Relaxed point defects in Li2MgGeTe4 (Pmn21)

Each is one defect in a periodic cell, named by the atoms that it adds and removes. Nearby atoms may have rearranged, and its site needn't be the most stable one. Unless it was free, the lattice is the bulk crystal's, which may come from another functional.

Te in place of one Li atom (Ge6Li11Mg6Te25, charge +1), loosely relaxed in r2SCAN:
48
Lattice="0 7.8058 -7.3005 8.7828 0 -7.3005 -8.7828 -7.8058 -7.3005" pbc="T T T"
Te 0.05 -1.572 -19.262
Mg -0.225 1.015 -18.305
Te -4.509 1.253 -15.757
Te 4.306 1.569 -15.723
Te -2 -2.641 -15.478
Te -0.13 1.238 -15.51
Te 2.181 -2.167 -15.385
Mg -4.359 -1.273 -14.704
Li -2.38 2.562 -14.7
Li 2.047 2.62 -14.584
Li -2.118 -5.25 -14.533
Ge -0.111 -1.14 -14.539
Te 1.506 -4.726 -14.184
Te -0.099 -1.332 -11.96
Te -4.45 -1.077 -11.871
Te -2.326 2.673 -11.932
Te 4.431 6.628 -11.945
Te -2.352 -5.182 -11.825
Te 4.456 -1.048 -11.761
Te 2.321 2.631 -11.838
Te 6.521 2.612 -11.741
Te 2.16 -5.095 -11.495
Ge -4.383 -6.595 -11.002
Ge -4.324 1.335 -11.009
Mg -0.007 1.263 -10.975
Li -6.478 -2.65 -10.893
Li -2.311 -2.529 -10.936
Li 2.203 -2.278 -10.945
Ge 4.404 1.381 -10.895
Li 6.535 5.25 -10.936
Li 2.295 5.259 -10.942
Te 4.398 1.465 -8.311
Te -2.118 -2.56 -8.183
Te 2.085 -2.577 -8.22
Te 8.613 0.832 -8.159
Te -0.079 1.122 -8.159
Te -2.083 5.045 -8.18
Te 2.135 5.015 -8.166
Mg 4.434 -1.175 -7.437
Ge 0.004 -1.312 -7.319
Ge 0.038 6.222 -7.26
Mg -4.153 -0.914 -7.225
Li 2.107 2.431 -7.213
Li -2.22 2.493 -7.179
Te 0.028 -1.489 -4.725
Te 2.295 2.559 -4.487
Mg 0.039 1.09 -3.71
Li -2.203 -2.547 -3.617

Te in place of one Li atom (Ge6Li11Mg6Te25, charge -1), loosely relaxed in r2SCAN:
48
Lattice="0 7.8058 -7.3005 8.7828 0 -7.3005 -8.7828 -7.8058 -7.3005" pbc="T T T"
Te 2.452 2.397 -19.379
Te 0.106 -1.677 -19.245
Mg 0.15 1.035 -18.453
Te 0.038 1.269 -15.603
Te 4.359 1.373 -15.603
Te -2.201 -2.17 -15.512
Te 0.379 -5.213 -15.361
Te 2.107 -2.505 -15.437
Li -2.245 -4.743 -14.614
Ge 0.023 -1.131 -14.649
Li -2.212 2.491 -14.601
Li 2.185 2.671 -14.631
Mg -4.465 -0.854 -14.524
Te 0.107 -1.368 -12.049
Te -2.15 -5.242 -11.864
Te 2.325 2.621 -11.858
Te 4.476 6.731 -11.854
Te -2.228 2.625 -11.82
Te -4.202 -1.139 -11.749
Te 4.492 -1.124 -11.713
Te 6.506 2.631 -11.714
Li 2.286 -2.738 -11.073
Mg 0.048 1.18 -10.995
Li 2.286 5.295 -10.963
Ge -4.268 -6.451 -10.934
Li -6.348 -2.559 -10.872
Li -2.044 -2.613 -10.878
Ge -4.303 1.304 -10.912
Ge 4.404 1.345 -10.913
Li 6.554 5.275 -10.911
Te -4.581 -6.151 -8.381
Te 7.66 0.239 -8.258
Te 4.373 1.561 -8.319
Te 2.244 -2.502 -8.195
Te -0.005 1.102 -8.185
Te 2.29 5.114 -8.17
Te -1.972 -2.605 -8.071
Te -2.137 4.691 -8.059
Mg 4.642 -1.121 -7.365
Li 2.095 2.542 -7.263
Ge 0.133 -1.292 -7.224
Mg -4.299 -1.187 -7.24
Ge 0.029 5.989 -7.244
Li -2.189 2.165 -7.072
Te 0.093 -1.185 -4.618
Te 2.474 2.683 -4.585
Li -2.059 -2.542 -3.519
Mg 0.171 1.482 -3.401

Te in place of one Li atom (Ge6Li11Mg6Te25, charge +2, atomic moments summing to 0.6 μB), relaxed in r2SCAN:
48
Lattice="0 7.8058 -7.3005 8.7828 0 -7.3005 -8.7828 -7.8058 -7.3005" pbc="T T T"
Te 0.036 -1.576 -19.262
Mg -0.218 1.019 -18.356
Te -4.332 1.331 -15.683
Te 4.215 1.601 -15.732
Te -2.017 -2.68 -15.477
Te 2.228 -2.121 -15.451
Te -0.257 1.171 -15.543
Te 6.659 5.071 -15.458
Mg -4.392 -1.31 -14.677
Ge -0.108 -1.202 -14.552
Li 1.921 2.612 -14.593
Li -2.171 -5.286 -14.543
Li -2.279 2.748 -14.525
Te 1.72 -4.85 -14.431
Te -0.052 -1.398 -11.98
Te -4.408 -1.085 -11.87
Te 4.415 6.677 -11.861
Te -2.376 -5.154 -11.814
Te 4.471 -1.055 -11.763
Te 2.308 2.611 -11.849
Te 6.482 2.623 -11.759
Te -2.274 2.667 -11.819
Te 2.223 -5.151 -11.641
Ge -4.434 -6.52 -11.017
Li 2.249 -2.332 -10.953
Ge -4.288 1.312 -10.993
Li -6.474 -2.579 -10.906
Li -2.283 -2.511 -10.936
Mg 0.042 1.194 -10.947
Ge 4.386 1.369 -10.899
Li 2.279 5.232 -10.946
Li 6.532 5.248 -10.917
Te 4.368 1.45 -8.312
Te 2.078 -2.593 -8.222
Te -2.11 -2.517 -8.202
Te 8.613 0.816 -8.169
Te 2.121 5.025 -8.175
Te -0.083 1.132 -8.141
Mg 4.396 -1.17 -7.386
Ge 0.016 -1.303 -7.322
Mg -4.127 -0.87 -7.214
Li 2.102 2.447 -7.188
Li -2.262 2.491 -7.206
Ge 0.016 6.201 -7.25
Te 0.033 -1.509 -4.733
Te 2.232 2.607 -4.41
Mg -0.041 1.069 -3.748
Li -2.197 -2.522 -3.585

Te in place of one Mg atom (Ge6Li12Mg5Te25, charge +2), relaxed in r2SCAN:
48
Lattice="0 7.8058 -7.3005 8.7828 0 -7.3005 -8.7828 -7.8058 -7.3005" pbc="T T T"
Te -0.013 -1.372 -19.33
Te 0.023 1.296 -18.253
Te 4.396 1.441 -15.672
Te -0.014 -6.685 -15.546
Te -2.078 -2.661 -15.432
Te 2.14 -2.625 -15.409
Te 6.673 5.201 -15.412
Te -0.012 1.062 -15.27
Li -2.154 -5.317 -14.652
Mg -4.392 -1.193 -14.639
Li -2.232 2.614 -14.608
Li 2.222 2.637 -14.594
Ge 0.016 -1.466 -14.523
Te -2.527 -5.095 -11.886
Te 2.555 -5.095 -11.923
Te 0.008 -1.477 -11.945
Te -2.24 2.573 -11.863
Te 4.419 6.689 -11.855
Te -4.453 -1.144 -11.825
Te 4.469 -1.079 -11.805
Te 2.318 2.616 -11.85
Te 6.494 2.638 -11.845
Mg 0.078 1.144 -10.971
Ge 4.411 1.356 -10.968
Ge -4.521 -6.546 -10.931
Li -2.268 -2.45 -10.877
Li 2.304 -2.431 -10.905
Ge -4.262 1.256 -10.937
Li 2.286 5.236 -10.929
Li 6.505 5.236 -10.871
Li -6.543 -2.601 -10.846
Te -4.39 -6.418 -8.359
Te 4.366 1.504 -8.379
Te -2.092 -2.607 -8.168
Te 2.095 -2.588 -8.195
Te -0.04 1.081 -8.174
Te 2.085 5.148 -8.124
Li -6.644 -5.3 -7.391
Mg 4.356 -1.085 -7.384
Ge 0.001 6.51 -7.438
Ge 0.002 -1.34 -7.294
Mg -4.347 -1.126 -7.303
Li -2.15 2.531 -7.283
Li 2.093 2.487 -7.294
Te 0.028 -1.511 -4.708
Te 2.241 2.593 -4.537
Mg -0.052 1.087 -3.778
Li -2.209 -2.585 -3.605

Te in place of one Mg atom (Ge6Li12Mg5Te25, charge +1, atomic moments summing to 0.6 μB), relaxed in r2SCAN:
48
Lattice="0 7.8058 -7.3005 8.7828 0 -7.3005 -8.7828 -7.8058 -7.3005" pbc="T T T"
Te 0.009 -1.307 -19.373
Te 0.029 1.745 -17.97
Te 4.401 1.416 -15.698
Te -0.037 -6.748 -15.552
Te -2.078 -2.633 -15.463
Te 2.11 -2.591 -15.453
Te 6.664 5.169 -15.478
Te -0.043 1.15 -15.163
Li -2.12 -5.299 -14.617
Mg -4.426 -1.232 -14.65
Li -2.329 2.606 -14.582
Li 2.256 2.638 -14.582
Ge 0.001 -1.426 -14.52
Te 2.645 -5.077 -11.951
Te 0.027 -1.584 -11.935
Te 4.386 6.66 -11.862
Te -2.58 -5.132 -11.85
Te -4.407 -1.164 -11.836
Te 4.493 -1.067 -11.824
Te -2.15 2.508 -11.85
Te 2.318 2.561 -11.837
Te 6.493 2.681 -11.835
Mg 0.113 1.035 -10.956
Ge -4.233 1.25 -10.976
Ge 4.442 1.359 -10.952
Li 2.26 5.199 -10.96
Ge -4.574 -6.566 -10.944
Li -6.596 -2.533 -10.917
Li -2.28 -2.526 -10.883
Li 2.371 -2.479 -10.926
Li 6.59 5.33 -10.927
Te -4.466 -6.451 -8.365
Te 4.394 1.479 -8.359
Te -2.098 -2.62 -8.165
Te 2.1 -2.594 -8.206
Te -0.034 1.07 -8.168
Te 2.077 5.123 -8.188
Li -6.708 -5.287 -7.39
Mg 4.391 -1.123 -7.388
Ge -0.008 6.446 -7.378
Ge 0.004 -1.351 -7.294
Mg -4.365 -1.139 -7.325
Li -2.166 2.537 -7.286
Li 2.112 2.497 -7.294
Te 0.027 -1.488 -4.711
Te 2.201 2.614 -4.532
Mg -0.067 1.112 -3.761
Li -2.2 -2.628 -3.657

Li in place of one Te atom (Ge6Li13Mg6Te23, charge +1), relaxed in r2SCAN:
48
Lattice="0 7.8058 -7.3005 8.7828 0 -7.3005 -8.7828 -7.8058 -7.3005" pbc="T T T"
Mg 0.015 1.212 -19.639
Te 0.001 -1.497 -19.247
Te -4.284 1.246 -15.638
Te 4.257 1.332 -15.62
Te 2.007 -2.664 -15.369
Te -1.991 -2.641 -15.355
Te 0.025 -6.842 -15.298
Mg -4.332 -1.353 -14.659
Li -2.224 -5.246 -14.601
Ge 0.015 -0.993 -14.575
Li 2.235 2.584 -14.37
Li -2.388 2.667 -14.372
Te -0.018 -1.597 -11.875
Te 4.535 -1.126 -11.865
Te -2.318 -5.092 -11.762
Te 2.311 -5.031 -11.782
Te -4.577 -1.078 -11.844
Te 4.483 6.655 -11.839
Te -2.278 2.488 -11.68
Te 2.244 2.487 -11.682
Te 6.489 2.607 -11.713
Ge -4.349 -6.55 -10.925
Li -2.412 -2.343 -10.935
Li 2.365 -2.33 -10.897
Ge -4.467 1.301 -10.914
Ge 4.419 1.26 -10.911
Li 2.349 5.187 -10.911
Li -6.565 -2.622 -10.761
Mg -0.008 0.936 -10.81
Li 6.559 5.231 -10.751
Li -0.013 -3.847 -10.11
Te 4.39 1.276 -8.318
Te 2.114 5.038 -8.15
Te -2.05 -2.655 -8.149
Te 2.026 -2.705 -8.131
Te -2.068 5.02 -8.148
Te -0.042 1.066 -8.012
Mg -4.499 -1.288 -7.385
Li -6.47 -5.262 -7.322
Mg 4.446 -1.303 -7.346
Ge -0.006 -1.35 -7.161
Li -2.27 2.408 -7.169
Li 2.187 2.424 -7.194
Ge 0.022 6.258 -7.239
Te 0.054 -1.515 -4.576
Te 2.324 2.551 -4.431
Li -2.204 -2.641 -3.583
Mg 0.013 1.127 -3.622

Li in place of one Te atom (Ge6Li13Mg6Te23, charge +3), relaxed in r2SCAN:
48
Lattice="0 7.8058 -7.3005 8.7828 0 -7.3005 -8.7828 -7.8058 -7.3005" pbc="T T T"
Te -0.022 -1.301 -19.155
Li 2.062 -0.052 -17.497
Te 3.982 1.385 -15.735
Te -4.191 1.375 -15.639
Te -2.128 -2.413 -15.521
Te 2.076 -2.387 -15.498
Te 0.02 -6.718 -15.3
Te 6.594 5.285 -15.332
Li -2.226 -5.152 -14.723
Mg -4.566 -1.15 -14.544
Li -2.151 2.698 -14.462
Li 2.56 3.26 -14.365
Ge -0.058 -1.899 -14.251
Mg -0.152 -6.395 -12.343
Te -2.548 -5.054 -11.939
Te 2.378 -5.141 -11.943
Te -0.049 -1.588 -11.772
Te 6.439 2.514 -11.776
Te 2.22 2.593 -11.776
Te -4.445 -1.109 -11.734
Te 4.34 -1.092 -11.683
Te -2.208 2.628 -11.724
Te 4.421 6.613 -11.735
Li -6.634 -2.818 -11.082
Ge -4.323 1.372 -11.007
Li 6.596 5.138 -11.012
Ge -4.412 -6.575 -10.922
Li 2.276 -2.629 -10.863
Ge 4.315 1.35 -10.862
Li -2.373 -2.586 -10.759
Mg 0.036 1.133 -10.813
Li 2.251 5.222 -10.824
Te 4.274 1.663 -8.295
Te 2.077 -2.194 -8.197
Te -2.116 -2.561 -8.064
Te -0.311 1.199 -8.044
Te 2.025 5.095 -8.04
Li -6.436 -5.217 -7.467
Ge -0.082 -1.213 -7.16
Mg 4.404 -0.89 -7.22
Li 1.933 2.454 -7.163
Li -2.521 2.585 -7.229
Ge -0.022 6.405 -7.187
Mg -4.282 -1.06 -7.136
Te -0.031 -1.571 -4.593
Te 2.174 2.382 -4.408
Mg -0.128 1.001 -3.588
Li -2.305 -2.523 -3.5

Li in place of one Te atom (Ge6Li13Mg6Te23, charge -1), relaxed in r2SCAN:
48
Lattice="0 7.8058 -7.3005 8.7828 0 -7.3005 -8.7828 -7.8058 -7.3005" pbc="T T T"
Te 0.247 -1.344 -19.334
Mg 0.112 1.316 -18.38
Te 0.164 1.116 -15.653
Te 4.565 1.617 -15.744
Te -4.358 1.387 -15.622
Te -1.813 -2.649 -15.509
Li -1.964 2.465 -14.69
Li -2.004 -5.263 -14.634
Mg -4.09 -1.245 -14.642
Li 2.245 2.429 -14.606
Ge 0.364 -1.26 -14.416
Li -1.345 -2.718 -12.717
Te 1.024 -4.202 -12.249
Te -2.399 -5.385 -11.853
Te -3.666 -1.241 -11.868
Te -2.368 2.642 -11.95
Te 4.2 -1.07 -11.822
Te 2.242 2.583 -11.795
Te 4.425 6.559 -11.785
Te 6.427 2.619 -11.747
Li -6.151 -2.44 -11.311
Ge -4.592 1.295 -11.132
Ge -4.495 -6.6 -10.936
Ge 4.344 1.317 -10.865
Li 2.252 5.207 -10.883
Li 6.743 5.334 -10.92
Li 2.024 -2.33 -10.738
Mg -0.163 1.756 -10.67
Li -3.279 -3.351 -10.214
Te -6.385 -2.406 -8.508
Te 4.486 1.356 -8.274
Te -8.639 -6.721 -8.208
Te -1.914 5.144 -8.191
Te 2.185 -2.668 -8.051
Te 2.283 5.179 -8.132
Te 0.104 1.102 -8.01
Te -2.078 -2.549 -7.92
Mg -4.353 -0.9 -7.371
Li -6.597 -4.918 -7.341
Mg 4.53 -1.255 -7.297
Ge 0.165 6.483 -7.324
Ge 0.096 -1.37 -7.209
Li -2.082 2.547 -7.167
Li 2.291 2.559 -7.212
Te 0.005 -1.445 -4.611
Te 2.226 2.581 -4.472
Li -2.352 -2.555 -3.733
Mg -0.063 1.158 -3.673

Li in place of one Te atom (Ge6Li13Mg6Te23, charge +2, atomic moments summing to 0.5 μB), relaxed in r2SCAN:
48
Lattice="0 7.8058 -7.3005 8.7828 0 -7.3005 -8.7828 -7.8058 -7.3005" pbc="T T T"
Mg 0.019 1.19 -19.646
Te -0.003 -1.509 -19.264
Te -4.24 1.265 -15.641
Te 4.24 1.356 -15.628
Te 6.695 5.022 -15.46
Te -2.088 -2.693 -15.388
Te 2.073 -2.684 -15.395
Te 0.019 -6.851 -15.303
Li -2.224 -5.336 -14.558
Mg -4.424 -1.304 -14.622
Ge -0.013 -1.456 -14.444
Li -2.395 2.731 -14.38
Li 2.292 2.693 -14.371
Te 4.548 -1.102 -11.851
Te 2.303 -5.044 -11.787
Te -0.022 -1.567 -11.809
Te -4.573 -1.072 -11.823
Te 4.477 6.671 -11.849
Te -2.297 -5.104 -11.746
Te -2.283 2.504 -11.706
Te 2.259 2.514 -11.701
Te 6.501 2.613 -11.71
Ge -4.351 -6.544 -10.929
Li -2.442 -2.388 -10.942
Li 2.406 -2.354 -10.927
Ge -4.458 1.317 -10.915
Ge 4.425 1.289 -10.905
Li 2.355 5.2 -10.926
Li -6.585 -2.627 -10.831
Mg 0.001 1.044 -10.796
Li 6.553 5.241 -10.827
Li 0.01 -3.901 -10.042
Te 4.366 1.311 -8.317
Te -2.035 -2.615 -8.167
Te 2.028 -2.64 -8.169
Te 2.102 5.039 -8.167
Te -0.057 1.105 -8.007
Mg 4.457 -1.268 -7.358
Li -6.47 -5.356 -7.31
Mg -4.428 -1.228 -7.343
Ge 0.005 6.243 -7.256
Ge 0.006 -1.309 -7.162
Li -2.292 2.43 -7.157
Li 2.172 2.45 -7.178
Te 0.061 -1.517 -4.588
Te 2.324 2.557 -4.42
Li -2.193 -2.64 -3.593
Mg 0.012 1.115 -3.628

Li in place of one Te atom (Ge6Li13Mg6Te23, charge -2, atomic moments summing to 0.5 μB), relaxed in r2SCAN:
48
Lattice="0 7.8058 -7.3005 8.7828 0 -7.3005 -8.7828 -7.8058 -7.3005" pbc="T T T"
Te 0.233 -1.334 -19.338
Mg 0.112 1.326 -18.397
Te 0.158 1.129 -15.668
Te -4.365 1.378 -15.605
Te -1.847 -2.637 -15.516
Li 2.284 2.435 -14.66
Li -1.975 2.46 -14.67
Li -1.984 -5.256 -14.643
Mg -4.125 -1.253 -14.638
Ge 0.335 -1.249 -14.428
Li -1.374 -2.696 -12.716
Te 0.994 -4.174 -12.257
Te -2.412 -5.389 -11.857
Te -3.705 -1.267 -11.873
Te -2.387 2.631 -11.928
Te 4.209 -1.066 -11.824
Te 2.284 2.625 -11.842
Te 6.464 2.603 -11.769
Te 4.42 6.569 -11.774
Li -6.186 -2.452 -11.289
Ge -4.589 1.268 -11.09
Ge -4.502 -6.601 -10.922
Ge 4.356 1.334 -10.888
Li 2.249 5.221 -10.868
Li 6.74 5.312 -10.938
Li 2.1 -2.391 -10.692
Mg -0.121 1.954 -10.602
Li -3.292 -3.366 -10.215
Te -6.44 -2.428 -8.508
Te -4.193 1.496 -8.417
Te 4.503 1.409 -8.289
Te -8.626 -6.71 -8.212
Te -1.977 5.211 -8.193
Te 2.329 -2.706 -8.054
Te 2.297 5.169 -8.13
Te 0.107 1.233 -8.013
Te -2.112 -2.649 -7.946
Mg -4.322 -1.026 -7.377
Li -6.604 -4.927 -7.335
Mg 4.52 -1.196 -7.291
Ge 0.157 6.477 -7.342
Ge 0.117 -1.37 -7.237
Li -2.091 2.606 -7.218
Li 2.29 2.574 -7.213
Te -0.009 -1.504 -4.552
Te 2.218 2.564 -4.468
Li -2.363 -2.558 -3.71
Mg -0.058 1.089 -3.681

Li in place of one Ge atom (Ge5Li13Mg6Te24, charge -3), loosely relaxed in r2SCAN:
48
Lattice="0 7.8058 -7.3005 8.7828 0 -7.3005 -8.7828 -7.8058 -7.3005" pbc="T T T"
Te 0.043 -1.29 -19.27
Mg 0.012 1.39 -18.187
Te 4.379 1.536 -15.669
Te -2.246 -2.778 -15.603
Te -0.061 1.184 -15.53
Te -0.045 -6.635 -15.447
Te 6.718 5.212 -15.434
Li 0.002 -1.423 -14.705
Mg -4.238 -1.232 -14.719
Li -2.128 2.568 -14.679
Li -2.264 -5.189 -14.588
Li 2.013 2.469 -14.624
Te 2.363 -5.078 -11.877
Te 0.008 -1.686 -11.927
Te -4.344 -1.049 -11.884
Te 6.459 2.557 -11.886
Te -2.396 -5.093 -11.821
Te 4.412 -1.14 -11.791
Te -2.229 2.544 -11.818
Te 2.251 2.512 -11.784
Te 4.42 6.713 -11.84
Mg -0.016 0.816 -11.056
Ge -4.4 1.362 -10.987
Ge -4.409 -6.461 -10.937
Li -6.45 -2.531 -10.949
Ge 4.381 1.282 -10.937
Li 2.307 5.187 -10.919
Li 6.583 5.241 -10.922
Li -2.22 -2.463 -10.766
Li 2.212 -2.498 -10.781
Te -4.433 -6.429 -8.356
Te -6.448 -2.626 -8.318
Te 4.358 1.372 -8.341
Te 0.022 1.085 -8.189
Te 2.094 5.247 -8.141
Te 2.125 -2.649 -8.038
Te -2.156 -2.509 -8.027
Li -6.581 -5.086 -7.379
Mg -4.515 -1.077 -7.354
Ge 0.011 -1.328 -7.255
Mg 4.395 -1.185 -7.325
Li -2.123 2.525 -7.348
Li 2.142 2.584 -7.321
Ge 0.019 6.547 -7.253
Te 0.054 -1.439 -4.633
Te 2.244 2.585 -4.556
Mg -0.019 1.166 -3.654
Li -2.194 -2.62 -3.643

Li in place of one Ge atom (Ge5Li13Mg6Te24, charge -2, atomic moments summing to 0.6 μB), loosely relaxed in r2SCAN:
48
Lattice="0 7.8058 -7.3005 8.7828 0 -7.3005 -8.7828 -7.8058 -7.3005" pbc="T T T"
Te 0.049 -1.33 -19.343
Mg -0.055 1.303 -18.298
Te -2.068 -2.381 -15.701
Te -0.255 0.846 -15.616
Te 4.354 1.487 -15.647
Te -0.002 -6.606 -15.481
Te 6.699 5.271 -15.468
Mg -4.325 -1.173 -14.74
Li -2.121 -4.99 -14.624
Li 1.919 2.308 -14.621
Li -2.164 2.481 -14.616
Li 0.394 -1.564 -14.47
Te -4.347 -1.07 -11.906
Te 6.422 2.623 -11.871
Te 4.367 6.757 -11.871
Te -2.409 -5.069 -11.846
Te 2.321 -5.1 -11.791
Te 0.003 -1.741 -11.831
Te 4.389 -1.117 -11.755
Te -2.241 2.521 -11.782
Te 2.195 2.495 -11.788
Li 6.552 5.328 -11.064
Ge -4.444 -6.43 -10.962
Li -6.455 -2.537 -10.97
Mg -0.04 0.78 -11.003
Ge -4.416 1.328 -10.968
Li 2.259 5.195 -10.978
Ge 4.355 1.318 -10.945
Li -2.27 -2.485 -10.712
Li 2.231 -2.516 -10.693
Te -4.47 -6.389 -8.377
Te -6.306 -2.711 -8.335
Te 4.425 1.521 -8.349
Te 0.008 1.059 -8.166
Te 2.085 5.232 -8.199
Te 2.16 -2.69 -7.963
Te -2.085 -2.599 -7.983
Mg 4.396 -1.078 -7.352
Li -2.146 2.565 -7.356
Li -6.579 -5.106 -7.283
Mg -4.415 -1.131 -7.317
Li 2.116 2.568 -7.344
Ge 0.023 6.564 -7.318
Ge 0.04 -1.35 -7.221
Te 0.01 -1.4 -4.606
Te 2.221 2.607 -4.597
Li -2.222 -2.619 -3.66
Mg -0.042 1.216 -3.686

Mg in place of one Te atom (Ge6Li12Mg7Te23, charge +2), relaxed in r2SCAN:
48
Lattice="0 7.8058 -7.3005 8.7828 0 -7.3005 -8.7828 -7.8058 -7.3005" pbc="T T T"
Te -0.048 -1.558 -19.331
Te 2.259 2.508 -19.073
Mg 0.037 1.026 -18.273
Te -2.16 -2.437 -15.58
Te 4.476 1.448 -15.639
Te -0.108 1.158 -15.493
Te 2.046 -2.579 -15.37
Te 6.805 5.175 -15.374
Li -2.496 -5.035 -14.872
Ge -0.065 -1.262 -14.597
Mg -4.301 -0.951 -14.56
Li -2.27 2.542 -14.59
Li 2.181 2.184 -14.534
Te -2.361 -5.516 -12.052
Li 2.343 -2.612 -12.114
Te -0.085 -1.486 -12.012
Te 4.274 6.683 -12.037
Te 4.627 -1.24 -11.858
Te -4.464 -1.139 -11.805
Te 2.249 2.442 -11.808
Te -2.326 2.562 -11.839
Te 6.395 2.507 -11.627
Li -2.329 -2.737 -11.098
Li 2.207 5.064 -10.986
Li 6.418 5.181 -11.027
Ge -4.493 -6.552 -10.942
Li -6.588 -2.617 -10.858
Mg -0.074 1.088 -10.932
Ge 4.309 1.125 -10.934
Ge -4.383 1.287 -10.92
Te -4.572 -6.235 -8.388
Te -2.29 -2.76 -8.343
Te 4.18 1.105 -8.292
Te 2.358 5.304 -8.251
Te -0.068 0.949 -8.128
Te 8.613 0.991 -8.131
Ge 0.102 -1.801 -7.774
Li 2.037 2.733 -7.6
Mg -4.338 -1.151 -7.385
Ge 0.197 6.327 -7.333
Li -6.861 -5.239 -7.237
Li -2.098 2.53 -7.117
Mg 6.179 -0.199 -6.693
Mg 2.084 0.028 -6.35
Te 0.101 -1.58 -4.958
Te 2.151 2.422 -4.635
Mg -0.18 0.893 -3.675
Li -2.036 -2.658 -3.525

Mg in place of one Te atom (Ge6Li12Mg7Te23, charge +3, atomic moments summing to 0.5 μB), relaxed in r2SCAN:
48
Lattice="0 7.8058 -7.3005 8.7828 0 -7.3005 -8.7828 -7.8058 -7.3005" pbc="T T T"
Te -0.039 -1.565 -19.331
Te 2.262 2.506 -19.053
Mg 0.05 1.011 -18.271
Te 4.523 1.416 -15.654
Te -2.161 -2.425 -15.598
Te -0.061 1.148 -15.492
Te 2.034 -2.614 -15.377
Te 6.827 5.169 -15.361
Li -2.5 -5.015 -14.859
Ge -0.065 -1.272 -14.611
Mg -4.285 -0.922 -14.577
Li -2.231 2.445 -14.555
Li 2.234 2.178 -14.548
Li 2.359 -2.638 -12.197
Te -2.346 -5.524 -12.051
Te -0.069 -1.527 -12.03
Te 4.283 6.689 -12.013
Te 4.631 -1.259 -11.863
Te -4.464 -1.145 -11.826
Te 2.247 2.403 -11.817
Te -2.328 2.561 -11.839
Te 6.383 2.505 -11.642
Li -2.327 -2.751 -11.188
Mg -0.093 1.049 -11.036
Li 2.265 5.005 -11.009
Li 6.433 5.176 -11.035
Ge -4.474 -6.536 -10.933
Li -6.58 -2.61 -10.858
Ge 4.312 1.106 -10.939
Ge -4.386 1.272 -10.935
Te -4.566 -6.191 -8.388
Te -2.381 -2.852 -8.366
Te 4.195 1.095 -8.295
Te 2.37 5.351 -8.293
Te -0.029 0.941 -8.179
Te 8.61 0.998 -8.115
Ge -0.318 -1.575 -7.56
Li 2.153 2.806 -7.539
Mg -4.418 -1.146 -7.371
Ge 0.215 6.335 -7.327
Li -6.869 -5.257 -7.208
Li -2.116 2.56 -7.107
Mg 6.193 -0.204 -6.681
Mg 2.171 0.062 -6.328
Te 0.098 -1.558 -4.944
Te 2.159 2.435 -4.631
Mg -0.17 0.979 -3.638
Li -2.094 -2.692 -3.481

Ge in place of one Te atom (Ge7Li12Mg6Te23, charge -2), loosely relaxed in r2SCAN:
48
Lattice="0 7.8058 -7.3005 8.7828 0 -7.3005 -8.7828 -7.8058 -7.3005" pbc="T T T"
Te 0.268 -1.085 -19.331
Mg -0.027 1.568 -18.335
Te -2.048 -2.703 -15.845
Te 2.192 -2.546 -15.764
Te 4.39 1.421 -15.727
Te -0.015 -6.578 -15.492
Te -0.061 0.952 -15.511
Te 6.772 5.24 -15.365
Mg -4.201 -1.21 -14.758
Li -2.198 -5.141 -14.583
Ge 0.003 -1.576 -14.636
Li 2.129 2.287 -14.516
Li -2.14 2.348 -14.4
Ge -0.228 -2.336 -12.219
Te 1.777 -4.291 -11.974
Te -3.762 -1.009 -12
Te 6.406 2.556 -11.931
Te -2.297 -4.729 -11.83
Te 4.391 6.688 -11.797
Te 4.268 -1.205 -11.723
Te 2.101 2.297 -11.724
Te -2.063 2.501 -11.65
Li -6.14 -2.415 -11.298
Li 6.731 5.356 -11.275
Mg -0.17 0.435 -11.156
Ge -4.534 1.477 -11.188
Ge -4.322 -6.383 -10.981
Li 2.253 5.074 -10.973
Ge 4.353 1.254 -10.943
Li 1.978 -2.073 -10.501
Li -2.181 -2.433 -10.415
Te -4.441 -6.384 -8.315
Te -0.013 0.842 -8.288
Te 4.379 1.387 -8.328
Te 2.148 5.226 -8.159
Te 2.079 -2.762 -7.887
Te -2.142 -2.72 -7.782
Li -2.133 2.44 -7.417
Li 2.052 2.497 -7.369
Li -6.633 -5.045 -7.322
Mg 4.39 -1.196 -7.26
Mg -4.475 -1.09 -7.291
Ge 0.095 6.61 -7.317
Ge -0.007 -1.418 -7.058
Te 2.256 2.643 -4.604
Te 0.014 -1.36 -4.471
Mg -0.008 1.298 -3.688
Li -2.235 -2.645 -3.597

Ge in place of one Te atom (Ge7Li12Mg6Te23, charge -1, atomic moments summing to 0.5 μB), loosely relaxed in r2SCAN:
48
Lattice="0 7.8058 -7.3005 8.7828 0 -7.3005 -8.7828 -7.8058 -7.3005" pbc="T T T"
Te 0.26 -1.195 -19.328
Mg -0.109 1.413 -18.286
Te -1.997 -2.712 -15.693
Te 2.254 -2.539 -15.742
Te 4.406 1.481 -15.744
Te 0.013 -6.632 -15.512
Te -0.016 1.004 -15.495
Te 6.768 5.237 -15.376
Ge 0.102 -1.494 -14.676
Mg -4.224 -1.236 -14.682
Li -2.163 -5.237 -14.586
Li -2.121 2.432 -14.468
Li 2.165 2.351 -14.529
Ge -0.017 -1.909 -12.208
Te 1.376 -4.168 -12.015
Te -3.927 -1.095 -11.923
Te 6.403 2.618 -11.91
Te -2.503 -5.219 -11.819
Te 4.374 -1.145 -11.792
Te 2.147 2.387 -11.754
Te 4.408 6.666 -11.764
Te -2.132 2.51 -11.732
Li -6.198 -2.476 -11.243
Ge -4.585 1.45 -11.189
Li 6.754 5.348 -11.121
Mg -0.097 0.715 -11.022
Ge 4.363 1.297 -10.958
Li 2.24 5.102 -10.954
Ge -4.53 -6.507 -10.897
Li -2.186 -2.723 -10.679
Li 2.214 -2.108 -10.491
Te 4.398 1.418 -8.353
Te -4.459 -6.399 -8.293
Te 0.008 0.931 -8.202
Te 2.162 5.201 -8.168
Te -2.086 -2.681 -7.979
Te 2.146 -2.713 -7.886
Mg -4.391 -1.035 -7.365
Li -2.147 2.484 -7.39
Li 2.101 2.506 -7.354
Li -6.672 -5.023 -7.3
Mg 4.436 -1.141 -7.265
Ge 0.102 6.566 -7.318
Ge 0.016 -1.407 -7.13
Te 2.198 2.589 -4.561
Te 0.005 -1.412 -4.54
Mg -0.093 1.225 -3.705
Li -2.217 -2.664 -3.596
